Relaxed structures: Im-3m Nb(110) on P63/mmc Hf(0001)

6 cells of Nb(110) on 5 of Hf(0001), with [1-1-1] along [1-100]; the film is strained by −1.4% and −3.4% in the plane and +4.1% along its normal. The learned potential PET-MAD placed the film on the substrate, for up to three pairs of terminations. DFT then relaxed up to 6 Å on each side of the interface, with the rest of the substrate held and the rest of the film rigid, and the same atoms of each slab alone.

The interface (Hf25Nb30), relaxed in r2SCAN+rVV10:
55
Lattice="0 5.5126 0 -7.9568 -2.7563 0 0 0 35.84" pbc="T T F"
Hf -6.369 -1.838 6.86
Hf -4.778 0.919 6.86
Hf -1.595 0.919 6.86
Hf -3.186 3.675 6.86
Hf -0.004 3.675 6.86
Hf -4.775 -0.92 9.281
Hf -6.366 1.836 9.281
Hf -3.183 1.836 9.281
Hf -0.001 1.836 9.281
Hf -1.592 4.593 9.281
Hf -6.365 -1.837 11.844
Hf -4.774 0.919 11.844
Hf -1.591 0.919 11.844
Hf -3.183 3.675 11.844
Hf 0 3.675 11.844
Hf -6.362 1.837 14.325
Hf -3.179 1.842 14.335
Hf 0 1.825 14.344
Hf -4.779 -0.934 14.388
Hf -1.586 4.59 14.366
Hf -6.471 -1.929 16.841
Hf -7.897 0.866 16.842
Hf -4.767 0.909 16.828
Hf -1.65 0.923 16.843
Hf -3.139 3.694 16.82
Nb -0.72 5.042 19.348
Nb -3.324 0.356 19.389
Nb -6.08 1.506 19.379
Nb -0.713 2.278 19.384
Nb -5.964 -1.223 19.482
Nb -3.395 3.07 19.485
Nb -7.337 -2.301 21.838
Nb -4.699 -0.466 21.818
Nb -7.375 0.465 21.814
Nb -2.027 1.356 21.811
Nb -4.701 2.284 21.829
Nb -2.057 4.117 21.843
Nb -6.025 -1.393 24.246
Nb -3.373 0.445 24.246
Nb -6.025 1.364 24.246
Nb -0.721 2.283 24.246
Nb -3.373 3.201 24.246
Nb -0.721 5.039 24.246
Nb -7.353 -2.31 26.67
Nb -4.701 -0.472 26.67
Nb -7.353 0.447 26.67
Nb -2.049 1.365 26.67
Nb -4.701 2.284 26.67
Nb -2.049 4.122 26.67
Nb -6.028 -1.395 28.971
Nb -3.376 0.443 28.971
Nb -6.028 1.362 28.971
Nb -0.724 2.28 28.971
Nb -3.376 3.199 28.971
Nb -0.724 5.037 28.971

The strained slab of Im-3m Nb(110) alone (Nb30), relaxed in r2SCAN+rVV10:
30
Lattice="0 5.5126 0 -7.9568 -2.7563 0 0 0 23.04" pbc="T T F"
Nb -6.015 -1.401 6.736
Nb -3.362 0.437 6.736
Nb -6.015 1.355 6.736
Nb -0.71 2.274 6.736
Nb -3.362 3.193 6.736
Nb -0.71 5.031 6.736
Nb -7.341 -2.319 9.089
Nb -4.689 -0.481 9.089
Nb -7.341 0.437 9.089
Nb -2.036 1.356 9.089
Nb -4.689 2.275 9.089
Nb -2.036 4.112 9.089
Nb -6.014 -1.4 11.517
Nb -3.362 0.437 11.517
Nb -6.014 1.356 11.517
Nb -0.709 2.275 11.517
Nb -3.362 3.194 11.517
Nb -0.709 5.031 11.517
Nb -7.342 -2.317 13.942
Nb -4.69 -0.48 13.942
Nb -7.342 0.439 13.942
Nb -2.037 1.358 13.942
Nb -4.69 2.277 13.942
Nb -2.037 4.114 13.942
Nb -6.017 -1.402 16.242
Nb -3.365 0.435 16.242
Nb -6.017 1.354 16.242
Nb -0.712 2.273 16.242
Nb -3.365 3.192 16.242
Nb -0.712 5.029 16.242
